Relaxed structures: P21/c ZrO2(11-1) on P2/c YTaO4(11-1)

1 cell of ZrO2(11-1) on 1 of YTaO4(11-1), with [101] along [101]; the film is strained by +2.2% and +1.6% in the plane and −1.4% along its normal. The learned potential PET-MAD placed the film on the substrate, for up to three pairs of terminations. DFT then relaxed up to 6 Å on each side of the interface, with the rest of the substrate held and the rest of the film rigid, and the same atoms of each slab alone.

The interface (96 O, 12 Ta, 12 Y and 24 Zr atoms), relaxed in r2SCAN+rVV10:
144
Lattice="6.9254 0 0 3.3242 6.6743 0 0 0 50.4" pbc="T T F"
O 7.842 4.754 6.773
O 6.844 0.859 7.073
O 4.752 5.138 7.183
O 2.736 1.313 7.506
Y 4.832 0.474 7.912
O 5.102 2.734 7.891
Ta 6.516 4.101 7.898
Ta 1.298 0.176 8.028
Y 2.997 3.63 7.974
O 7.834 3.153 8.857
O 6.468 5.687 8.95
O 2.851 5.718 8.995
O 1.205 0.606 9.99
O 4.782 0.8 10.169
O 3.305 3.152 10.194
O 6.009 3.631 10.844
Ta 9.765 6.231 10.899
Y 8.117 2.704 11.034
Y 6.298 5.941 11.17
Ta 4.661 2.43 11.267
O 8.405 5.032 11.331
O 4.21 5.479 11.936
O 6.339 1.227 12
O 2.941 1.342 12.16
O 4.538 2.903 13.186
O 8.066 3.018 13.347
O 6.593 5.44 13.41
O 9.335 5.884 14.031
Ta 2.839 1.825 14.077
Y 4.501 4.989 14.201
Y 6.302 1.51 14.302
Ta 7.964 4.674 14.425
O 1.468 0.616 14.472
O 4.21 1.059 15.093
O 2.738 3.481 15.156
O 6.265 3.596 15.317
O 7.863 5.157 16.342
O 4.465 5.272 16.503
O 6.593 1.02 16.566
O 2.41 1.463 17.187
Ta 6.164 4.079 17.234
Y 4.501 0.569 17.357
Y 2.701 3.764 17.458
Ta 1.039 0.254 17.582
O 4.793 2.87 17.628
O 7.534 3.313 18.249
O 6.062 5.735 18.312
O 9.589 5.85 18.473
O 0.937 0.737 19.499
O 4.437 0.841 19.673
O 2.994 3.288 19.722
O 5.732 3.74 20.324
Ta 9.488 6.339 20.395
Y 7.825 2.824 20.508
Y 6.031 6.054 20.626
Ta 4.38 2.524 20.719
O 8.126 5.13 20.844
O 6.091 1.329 21.429
O 3.935 5.574 21.408
O 2.57 1.487 21.644
O 4.311 2.93 22.614
O 7.7 3.092 22.819
O 6.337 5.777 22.878
O 9.028 6.131 23.528
Ta 2.551 1.951 23.552
Y 4.203 5.189 23.653
Y 5.971 1.752 23.799
Ta 7.701 4.806 23.805
O 1.161 0.847 24.318
O 2.591 3.669 24.331
O 5.856 3.97 24.58
O 3.901 1.281 24.715
O 7.839 4.882 25.706
O 6.128 1.865 26.114
O 3.913 5.31 26.054
Zr 5.89 4.342 26.579
Zr 0.773 0.622 26.747
O 2.176 2.204 26.776
O 6.072 6.365 26.848
Zr 4.158 1.212 26.863
Zr 2.37 4.235 27.098
O 4.361 3.246 27.6
O 8.971 6.492 27.56
O 7.327 3.925 27.99
O 0.939 0.376 28.736
O 3.868 1.058 29.097
O 2.597 4.468 29.213
Zr 5.891 0.111 29.61
O 6.081 2.151 29.829
Zr 4.114 3.074 29.838
Zr 7.462 3.712 30
O 5.471 4.681 29.967
Zr 2.326 0.044 30.238
O 2.067 2.32 30.605
O 7.685 5.747 30.732
O 3.673 6.546 31.134
O 4.295 2.707 31.826
O 7.198 3.492 32.218
O 2.579 0.269 32.366
Zr 2.306 2.546 32.713
O 2.5 4.595 32.894
Zr 7.439 5.532 32.958
Zr 3.853 6.176 33.125
O 5.467 0.439 33.189
Zr 5.661 2.489 33.37
O 5.388 4.766 33.716
O 0.769 1.543 33.864
O 3.673 2.328 34.256
O 7.618 5.163 34.949
O 3.597 5.949 35.341
O 5.902 2.725 35.489
Zr 5.63 5.002 35.836
O 2.5 0.377 36.016
Zr 7.438 1.315 36.081
Zr 3.852 1.959 36.247
O 1.865 2.896 36.312
Zr 8.985 4.946 36.492
O 5.388 0.548 36.839
O 4.092 3.999 36.987
O 6.996 4.784 37.379
O 0.692 0.945 38.072
O 3.596 1.731 38.464
O 9.23 5.194 38.598
Zr 5.629 0.782 38.943
O 5.827 2.814 39.114
Zr 3.83 3.785 39.184
Zr 7.191 4.37 39.389
O 5.196 5.356 39.421
Zr 2.062 0.744 39.604
O 1.815 3.025 39.965
O 7.418 6.453 40.123
O 6.986 0.496 40.52
O 4.051 3.389 41.162
O 6.937 4.208 41.537
O 2.324 1.018 41.675
Zr 2.063 3.225 42.224
Zr 7.099 6.205 42.2
Zr 0.279 0.24 42.474
O 9.08 5.307 42.526
O 5.136 1.068 42.649
Zr 5.26 3.177 42.727
O 7.364 2.203 43.144
O 5.257 5.545 43.065
O 3.509 3.099 43.624

The strained slab of P21/c ZrO2(11-1) alone (48 O and 24 Zr atoms), relaxed in r2SCAN+rVV10:
72
Lattice="6.9254 0 0 3.3242 6.6743 0 0 0 32" pbc="T T F"
O 7.774 4.377 6.988
O 6.018 1.961 7.55
O 3.919 5.273 7.461
Zr 6.006 4.295 7.878
O 6.141 6.42 7.944
Zr 0.761 0.569 8.126
O 2.201 2.178 8.096
Zr 4.177 1.279 8.4
Zr 2.28 4.267 8.381
O 8.969 6.473 8.922
O 4.34 3.282 9.071
O 7.225 4.114 9.445
O 0.979 0.307 10.08
O 3.871 1.03 10.473
O 2.539 4.471 10.651
Zr 5.899 0.061 11
O 6.095 2.128 11.174
Zr 4.095 3.119 11.214
Zr 7.448 3.7 11.419
O 5.451 4.671 11.488
Zr 2.332 0.033 11.66
O 2.057 2.29 11.998
O 7.674 5.77 12.142
O 3.67 6.54 12.529
O 4.291 2.7 13.222
O 7.195 3.486 13.614
O 2.575 0.262 13.762
Zr 2.303 2.539 14.109
O 2.497 4.589 14.289
Zr 7.435 5.526 14.354
Zr 3.849 6.17 14.52
O 5.463 0.433 14.585
Zr 5.658 2.483 14.766
O 5.385 4.76 15.112
O 0.765 1.537 15.26
O 3.669 2.322 15.652
O 7.614 5.157 16.345
O 3.593 5.942 16.737
O 5.898 2.719 16.885
Zr 5.626 4.996 17.231
O 2.496 0.371 17.412
Zr 7.434 1.308 17.476
Zr 3.848 1.952 17.643
O 1.861 2.889 17.707
Zr 8.981 4.94 17.888
O 5.384 0.542 18.235
O 4.088 3.993 18.383
O 6.992 4.778 18.774
O 0.688 0.939 19.467
O 3.592 1.724 19.859
O 9.226 5.188 19.994
Zr 5.625 0.776 20.338
O 5.823 2.808 20.509
Zr 3.827 3.779 20.58
Zr 7.188 4.364 20.784
O 5.192 5.35 20.817
Zr 2.059 0.737 20.999
O 1.811 3.018 21.361
O 7.415 6.447 21.518
O 6.982 0.49 21.916
O 4.047 3.382 22.558
O 6.933 4.202 22.933
O 2.32 1.012 23.071
Zr 2.059 3.219 23.62
Zr 7.095 6.199 23.595
Zr 0.275 0.234 23.87
O 9.076 5.301 23.922
O 5.133 1.062 24.044
Zr 5.256 3.171 24.122
O 7.361 2.197 24.539
O 5.253 5.538 24.46
O 3.506 3.092 25.02
